Relaxed structures: I4/mmm MoSi2(110) on Cc Ga2Se3(010)

7 cells of MoSi2(110) on 3 of Ga2Se3(010), with [001] along [101]; the film is strained by +2.7% and −0.6% in the plane and −0.1% along its normal. The learned potential PET-MAD placed the film on the substrate, for up to three pairs of terminations. DFT then relaxed up to 6 Å on each side of the interface, with the rest of the substrate held and the rest of the film rigid, and the same atoms of each slab alone.

The interface (48 Ga, 42 Mo, 72 Se and 84 Si atoms), relaxed in r2SCAN+rVV10:
246
Lattice="4.5158 6.3271 0 -15.4574 6.3271 0 0 0 50.4" pbc="T T F"
Se -11.115 5.337 7.632
Se -4.457 5.337 7.632
Se 2.2 5.337 7.632
Se 0.116 2.292 7.785
Se -8.683 8.619 7.785
Se -2.026 8.619 7.785
Ga -9.167 6.401 8.24
Ga -2.509 6.401 8.24
Ga 4.149 6.401 8.24
Se -3.367 2.235 9.617
Se -12.166 8.562 9.617
Se -5.508 8.562 9.617
Ga -1.055 2.98 9.721
Ga -12.035 6.078 9.701
Ga -5.377 6.078 9.701
Ga 1.281 6.078 9.701
Ga -9.855 9.307 9.721
Ga -3.197 9.307 9.721
Se -7.743 5.409 9.906
Se -1.085 5.409 9.906
Se -9.884 11.736 9.906
Ga -4.388 3.164 11.644
Ga -13.187 9.491 11.644
Ga -6.529 9.491 11.644
Se 0.042 2.112 11.734
Se -10.97 5.493 11.717
Se -4.313 5.493 11.717
Se 2.345 5.493 11.717
Se -8.757 8.439 11.734
Se -2.1 8.439 11.734
Se -3.293 2.11 13.578
Ga -1.078 3.166 13.642
Se -7.607 5.497 13.598
Se -0.95 5.497 13.598
Se -12.092 8.437 13.578
Se -5.434 8.437 13.578
Ga -9.878 9.492 13.642
Ga -3.22 9.492 13.642
Se -9.749 11.824 13.598
Se -11.105 5.426 15.46
Se -4.448 5.426 15.46
Se 2.21 5.426 15.46
Ga -8.762 6.134 15.535
Ga -2.104 6.135 15.535
Ga -10.904 12.462 15.535
Ga -4.362 2.971 15.607
Ga -13.162 9.298 15.607
Ga -6.504 9.298 15.607
Se -0.048 2.263 15.682
Se -8.847 8.59 15.682
Se -2.19 8.59 15.682
Se -3.208 2.333 17.544
Ga -12.135 6.329 17.5
Ga -5.478 6.329 17.5
Ga 1.18 6.329 17.5
Se -12.007 8.66 17.544
Se -5.35 8.66 17.544
Se -7.692 5.274 17.564
Se -1.035 5.274 17.564
Se -9.834 11.601 17.564
Se 0.121 2.333 19.43
Se -11.021 5.274 19.41
Se -4.364 5.274 19.41
Se 2.294 5.274 19.41
Se -8.678 8.66 19.43
Se -2.021 8.66 19.43
Ga -8.807 6.329 19.474
Ga -2.149 6.329 19.474
Ga 4.509 6.329 19.474
Se -3.377 2.263 21.292
Se -12.176 8.59 21.292
Se -5.518 8.59 21.292
Ga -1.033 2.971 21.367
Ga -12.091 6.135 21.439
Ga -5.433 6.134 21.439
Ga 1.224 6.134 21.439
Ga -9.833 9.298 21.367
Ga -3.175 9.298 21.367
Se -7.776 5.426 21.514
Se -1.119 5.426 21.514
Se -9.918 11.753 21.514
Ga -4.407 3.165 23.332
Ga 2.251 3.166 23.332
Ga -6.549 9.492 23.332
Se 0.036 2.11 23.396
Se -10.936 5.497 23.376
Se -4.279 5.497 23.376
Se 2.379 5.497 23.376
Se -8.763 8.437 23.396
Se -2.106 8.437 23.396
Se -0.863 5.516 25.213
Se -9.613 11.837 25.174
Se -3.312 2.157 25.277
Ga -7.727 3.163 25.339
Ga -1.079 3.206 25.273
Se -7.605 5.491 25.299
Se -12.112 8.46 25.258
Se -5.454 8.48 25.298
Ga -9.895 9.518 25.276
Se -4.351 5.534 27.044
Se 2.252 5.494 26.954
Ga -10.866 12.507 27.028
Ga -4.474 3.098 27.241
Se -11.032 5.631 27.226
Ga -1.987 6.026 27.197
Ga -13.222 9.399 27.25
Ga -6.608 9.572 27.154
Se -0.066 2.3 27.322
Se -8.837 8.644 27.29
Ga -8.595 6.153 27.351
Se -2.213 8.498 27.394
Se -11.719 8.671 28.968
Se -3.188 2.453 29.133
Se -7.313 5.109 29.097
Se -10.044 11.672 29.11
Se -0.641 5.339 29.246
Ga 1.681 6.371 29.164
Ga -12.254 6.285 29.273
Ga -5.012 6.285 29.346
Se -6.006 8.718 29.325
Si -1.243 6.467 31.358
Si 1.108 1.642 31.547
Si 2.586 3.697 31.509
Si -10.468 5.199 31.542
Si -9.072 7.283 31.538
Mo -11.692 7.576 31.531
Si -2.233 8.828 31.523
Si -4.806 9.088 31.535
Mo -11.249 12.098 31.533
Si -1.497 1.919 31.6
Mo -4.162 2.229 31.65
Mo 0.011 3.968 31.611
Si -2.664 4.335 31.622
Si -5.287 4.522 31.626
Mo -7.894 4.925 31.647
Si -13.137 5.427 31.645
Si 1.492 6.12 31.585
Mo -3.829 6.655 31.646
Mo -7.515 9.41 31.618
Si -10.093 9.695 31.616
Si -6.413 7.003 31.728
Si -0.735 2.951 33.796
Si -3.41 3.227 33.809
Si -8.661 3.844 33.828
Si 0.741 5.016 33.783
Mo -1.879 5.348 33.838
Si -4.513 5.653 33.816
Si -7.171 5.923 33.849
Mo -9.804 6.255 33.819
Si -12.423 6.562 33.808
Si -15.082 6.833 33.76
Mo 2.278 7.139 33.803
Si -0.374 7.452 33.794
Si -3.016 7.74 33.805
Si -8.279 8.37 33.796
Si -10.934 8.64 33.796
Mo -13.546 8.945 33.812
Si -6.788 10.445 33.797
Mo -9.421 10.762 33.85
Si -12.039 11.074 33.762
Mo -6.049 3.532 33.86
Mo -5.649 8.066 33.858
Si -1.504 1.863 36.068
Mo -4.133 2.173 36.075
Mo 0.012 3.979 36.068
Si -2.623 4.3 36.057
Si -5.278 4.578 36.079
Mo -7.918 4.895 36.087
Si -10.545 5.201 36.071
Si -13.194 5.484 36.074
Si 1.521 6.103 36.059
Si -1.135 6.385 36.071
Mo -3.767 6.696 36.086
Si -6.395 7.014 36.078
Si -9.052 7.294 36.073
Mo -11.678 7.599 36.073
Si -14.31 7.91 36.058
Si -2.255 8.808 36.076
Si -4.906 9.098 36.087
Mo -7.54 9.411 36.08
Si -10.171 9.72 36.071
Si -12.821 10.003 36.059
Mo -11.311 12.121 36.068
Si -0.735 2.941 38.327
Si -3.398 3.225 38.328
Mo -6.024 3.532 38.326
Si -8.65 3.845 38.327
Si 0.745 5.033 38.328
Mo -1.881 5.34 38.326
Si -4.506 5.653 38.327
Si -7.17 5.937 38.328
Mo -9.795 6.244 38.326
Si -12.421 6.557 38.327
Si -15.085 6.84 38.328
Mo 2.263 7.148 38.326
Si -0.362 7.461 38.327
Si -3.026 7.744 38.328
Mo -5.652 8.052 38.326
Si -8.277 8.365 38.327
Si -10.941 8.648 38.328
Mo -13.567 8.955 38.326
Si -6.797 10.456 38.328
Mo -9.423 10.763 38.326
Si -12.049 11.076 38.327
Mo -4.136 2.176 40.549
Mo 0.008 3.984 40.549
Mo -7.907 4.888 40.549
Mo -3.764 6.695 40.549
Mo -11.679 7.599 40.549
Mo -7.535 9.407 40.549
Mo -11.306 12.119 40.549
Si -1.505 1.868 40.587
Si -2.623 4.297 40.589
Si -5.276 4.58 40.587
Si -10.538 5.201 40.589
Si -13.191 5.483 40.587
Si 1.52 6.105 40.589
Si -1.133 6.387 40.587
Si -6.395 7.008 40.589
Si -9.047 7.291 40.587
Si -14.31 7.912 40.589
Si -2.251 8.816 40.589
Si -4.904 9.099 40.587
Si -10.166 9.72 40.589
Si -12.819 10.003 40.587
Mo -6.016 3.532 42.728
Mo -1.872 5.34 42.728
Mo -9.787 6.244 42.728
Mo 2.271 7.148 42.728
Mo -5.644 8.052 42.728
Mo -13.559 8.955 42.728
Mo -9.415 10.763 42.728
Si -0.723 2.957 42.811
Si -3.397 3.204 42.81
Si -8.638 3.861 42.811
Si 0.746 5.012 42.81
Si -4.494 5.668 42.811
Si -7.169 5.916 42.81
Si -12.409 6.572 42.811
Si -15.083 6.819 42.81
Si -0.351 7.476 42.811
Si -3.025 7.723 42.81
Si -8.266 8.38 42.811
Si -10.94 8.627 42.81
Si -6.796 10.435 42.81
Si -12.037 11.092 42.811

The strained slab of I4/mmm MoSi2(110) alone (42 Mo and 84 Si atoms), relaxed in r2SCAN+rVV10:
126
Lattice="4.5158 6.3271 0 -15.4574 6.3271 0 0 0 25.6" pbc="T T F"
Si 1.148 1.625 7.166
Si -1.527 1.848 7.167
Mo -4.148 2.188 7.241
Mo -0.004 3.996 7.241
Si -2.624 4.336 7.166
Si -5.299 4.559 7.167
Mo -7.919 4.9 7.241
Si -10.539 5.24 7.167
Si -13.213 5.463 7.167
Mo 4.139 5.803 7.241
Si 1.52 6.144 7.167
Si -1.155 6.367 7.167
Mo -3.775 6.707 7.241
Si -6.395 7.048 7.166
Si -9.07 7.271 7.167
Mo -11.69 7.611 7.241
Si -2.252 8.856 7.166
Si -4.926 9.079 7.167
Mo -7.547 9.419 7.241
Si -10.166 9.759 7.167
Si -12.841 9.983 7.167
Si 0.365 0.512 9.393
Mo 1.881 2.639 9.434
Si -0.745 2.959 9.393
Si -3.406 3.223 9.393
Mo -6.033 3.543 9.434
Si -8.66 3.863 9.393
Si 3.398 4.766 9.393
Si 0.737 5.031 9.393
Mo -1.89 5.351 9.434
Si -4.517 5.67 9.393
Si -7.178 5.935 9.393
Mo -9.805 6.255 9.434
Si -12.431 6.574 9.393
Mo 2.254 7.159 9.434
Si -0.373 7.478 9.393
Si -3.034 7.742 9.393
Mo -5.661 8.063 9.434
Si -8.288 8.382 9.393
Si -10.949 8.646 9.393
Si -6.805 10.454 9.393
Mo -9.432 10.774 9.434
Si 1.133 1.591 11.668
Si -1.516 1.878 11.668
Mo -4.148 2.187 11.67
Si 2.628 3.685 11.668
Mo -0.005 3.995 11.67
Si -2.638 4.303 11.668
Si -5.287 4.589 11.668
Mo -7.919 4.899 11.67
Si -10.553 5.207 11.668
Si -13.202 5.493 11.668
Mo 4.139 5.803 11.67
Si 1.505 6.111 11.668
Si -1.143 6.397 11.668
Mo -3.776 6.706 11.67
Si -6.409 7.015 11.668
Si -9.058 7.301 11.668
Mo -11.691 7.61 11.67
Si -2.266 8.822 11.668
Si -4.915 9.109 11.668
Mo -7.547 9.418 11.67
Si -10.181 9.726 11.668
Si 0.362 0.522 13.921
Mo 1.879 2.638 13.92
Si -0.746 2.951 13.921
Si -3.41 3.234 13.921
Mo -6.035 3.541 13.92
Si -8.661 3.854 13.921
Si 3.398 4.758 13.921
Si 0.734 5.042 13.921
Mo -1.892 5.349 13.92
Si -4.517 5.662 13.921
Si -7.181 5.946 13.921
Mo -9.807 6.253 13.92
Si -12.432 6.566 13.921
Mo 2.252 7.157 13.92
Si -0.374 7.47 13.921
Si -3.037 7.753 13.921
Mo -5.663 8.061 13.92
Si -8.289 8.374 13.921
Si -10.952 8.657 13.921
Si -6.809 10.465 13.921
Mo -9.434 10.772 13.92
Mo -4.147 2.185 16.142
Mo -0.004 3.993 16.142
Mo -7.919 4.897 16.142
Mo 4.14 5.801 16.142
Mo -3.775 6.705 16.142
Mo -11.69 7.609 16.142
Mo -7.546 9.416 16.142
Si 1.137 1.595 16.183
Si -1.516 1.877 16.181
Si 2.627 3.685 16.181
Si -2.635 4.306 16.183
Si -5.287 4.589 16.181
Si -10.55 5.21 16.183
Si -13.202 5.493 16.181
Si 1.509 6.114 16.183
Si -1.144 6.397 16.181
Si -6.406 7.018 16.183
Si -9.059 7.3 16.181
Si -2.263 8.825 16.183
Si -4.915 9.108 16.181
Si -10.177 9.729 16.183
Mo -6.027 3.541 18.322
Mo -1.884 5.349 18.322
Mo -9.799 6.253 18.322
Mo 2.26 7.157 18.322
Mo -5.655 8.061 18.322
Mo -13.57 8.965 18.322
Mo -9.426 10.772 18.322
Si -0.734 2.966 18.405
Si -3.409 3.213 18.404
Si -8.649 3.87 18.405
Si 3.409 4.774 18.405
Si 0.735 5.021 18.404
Si -4.506 5.678 18.405
Si -7.18 5.925 18.404
Si -12.42 6.581 18.405
Si -15.095 6.829 18.404
Si -0.362 7.485 18.405
Si -3.036 7.732 18.404
Si -8.277 8.389 18.405
Si -10.951 8.636 18.404
Si -6.808 10.444 18.404
